Relaxed structures from a DFT study of these cases:
- perovskite CaTiO3 with 6 Zr for Ti in 8 formula units; one quasi-random cell, stress-free
- perovskite CaZrO3; stress-free

They can include metastable forms, forms that only their symmetry keeps from distorting, and reference structures, such as a clean host or a free molecule. Many lattices were held, and may come from another functional. Learned potentials proposed many of the starting structures, and made any amorphous part.

A crystal, started in the perovskite structure (8 Ca, 24 O, 2 Ti and 6 Zr atoms), loosely relaxed in PBEsol with the lattice free:
40
Lattice="7.8715 0.0182 0.0261 0.0182 7.8864 0.1324 0.026 0.1324 7.9469" pbc="T T T"
Ca 7.788 4.285 0.22
Ca 7.843 0.157 0.291
O 7.869 2.306 1.394
O 2.448 4.023 1.607
O 5.521 4.094 1.656
O 4.034 6.492 1.838
Zr 1.974 2.042 2.008
Zr 5.904 2.048 2
Zr 2.005 5.988 2.057
Ti 5.915 5.963 2.188
O 7.819 5.507 2.264
O 1.494 0.06 2.391
O 6.332 7.892 2.432
O 3.949 1.787 2.641
Ca 3.993 3.93 3.764
O 1.487 2.529 3.985
O 6.384 2.457 3.985
O 2.41 5.586 4.047
O 5.596 5.665 3.969
Ca 4.054 7.675 3.96
Ca 7.819 0.323 4.139
Ca 7.802 4.29 4.278
O 2.449 0.143 5.477
O 7.841 6.305 5.553
O 3.963 2.714 5.7
O 5.576 7.962 5.689
Zr 1.982 2.111 5.972
Zr 5.925 2.118 5.98
Zr 2.004 6.055 6.03
Ti 5.982 6.098 6.189
O 7.885 1.522 6.281
O 6.329 4.169 6.352
O 1.556 4.091 6.485
O 4.061 5.826 6.489
Ca 3.997 3.917 7.816
Ca 4.021 7.856 7.827
O 2.477 1.709 7.967
O 5.444 1.787 7.964
O 6.321 6.448 7.961
O 1.644 6.548 8.012

A crystal, started in the perovskite structure (Ca4TiZr3O12), relaxed in PBEsol with the lattice free:
{"group": "P2_1", "cell": {"a": 7.888, "b": 7.932, "c": 7.888, "beta": 91.85}, "sites": [["Ca", "2a", 0.2206, 0.0002, 0.7642], ["Ca", "2a", 0.2432, 0.9983, 0.2899], ["Ca", "2a", 0.2744, 0.4903, 0.2239], ["Ca", "2a", 0.2874, 0.4885, 0.7242], ["O", "2a", 0.0282, 0.4977, 0.577], ["O", "2a", 0.0468, 0.3093, 0.2515], ["O", "2a", 0.0485, 0.6792, 0.2527], ["O", "2a", 0.0827, 0.9935, 0.0377], ["O", "2a", 0.2491, 0.3021, 0.9481], ["O", "2a", 0.2498, 0.6781, 0.9487], ["O", "2a", 0.2599, 0.2064, 0.5469], ["O", "2a", 0.2606, 0.8018, 0.5442], ["O", "2a", 0.443, 0.5085, 0.4698], ["O", "2a", 0.4517, 0.2036, 0.2594], ["O", "2a", 0.4545, 0.7981, 0.2577], ["O", "2a", 0.4622, 0.9955, 0.9311], ["Ti", "2a", 0.4948, 0.7321, 0.4954], ["Zr", "2a", 0.0021, 0.7442, 0.0003], ["Zr", "2a", 0.0022, 0.7476, 0.5002], ["Zr", "2a", 0.4987, 0.745, 0.9985]]}

A crystal, started in the perovskite structure (Ca4TiZr3O12), relaxed in r2SCAN+rVV10 with the lattice free:
{"group": "P2_1", "cell": {"a": 7.904, "b": 7.943, "c": 7.905, "beta": 91.83}, "sites": [["Ca", "2a", 0.2103, 0.0022, 0.2569], ["Ca", "2a", 0.2239, 0.0104, 0.7874], ["Ca", "2a", 0.2643, 0.501, 0.7212], ["Ca", "2a", 0.2753, 0.5092, 0.225], ["O", "2a", 0.0297, 0.4921, 0.0555], ["O", "2a", 0.0449, 0.7003, 0.7609], ["O", "2a", 0.0474, 0.2937, 0.7603], ["O", "2a", 0.0765, 0.0026, 0.5278], ["O", "2a", 0.2405, 0.796, 0.049], ["O", "2a", 0.2422, 0.2033, 0.0463], ["O", "2a", 0.2473, 0.3199, 0.4508], ["O", "2a", 0.2482, 0.6911, 0.4527], ["O", "2a", 0.432, 0.5042, 0.9623], ["O", "2a", 0.4475, 0.8197, 0.7497], ["O", "2a", 0.4479, 0.1971, 0.749], ["O", "2a", 0.4624, 0.0061, 0.4175], ["Ti", "2a", 0.0044, 0.2677, 0.0047], ["Zr", "2a", 0.0001, 0.7528, 0.5019], ["Zr", "2a", 0.4986, 0.7548, 0.9989], ["Zr", "2a", 0.4998, 0.2556, 0.4983]]}

A crystal, started in the perovskite structure (Ca4TiZr3O12), relaxed in LDA with the lattice free:
{"group": "P2_1", "cell": {"a": 7.818, "b": 7.844, "c": 7.818, "beta": 91.99}, "sites": [["Ca", "2a", 0.2083, 0.0015, 0.257], ["Ca", "2a", 0.2229, 0.011, 0.7889], ["Ca", "2a", 0.2648, 0.4992, 0.719], ["Ca", "2a", 0.2766, 0.5092, 0.2238], ["O", "2a", 0.0299, 0.4933, 0.0568], ["O", "2a", 0.0456, 0.6975, 0.7611], ["O", "2a", 0.0478, 0.2945, 0.7601], ["O", "2a", 0.0798, 0.0023, 0.5285], ["O", "2a", 0.2407, 0.7974, 0.0495], ["O", "2a", 0.2422, 0.2016, 0.0472], ["O", "2a", 0.247, 0.3226, 0.4502], ["O", "2a", 0.2486, 0.6886, 0.452], ["O", "2a", 0.4284, 0.5046, 0.9616], ["O", "2a", 0.4458, 0.1969, 0.749], ["O", "2a", 0.4477, 0.8243, 0.7495], ["O", "2a", 0.4617, 0.0064, 0.4141], ["Ti", "2a", 0.0041, 0.2662, 0.0047], ["Zr", "2a", 0.0004, 0.7523, 0.5022], ["Zr", "2a", 0.4986, 0.755, 0.9986], ["Zr", "2a", 0.4997, 0.2557, 0.4979]]}
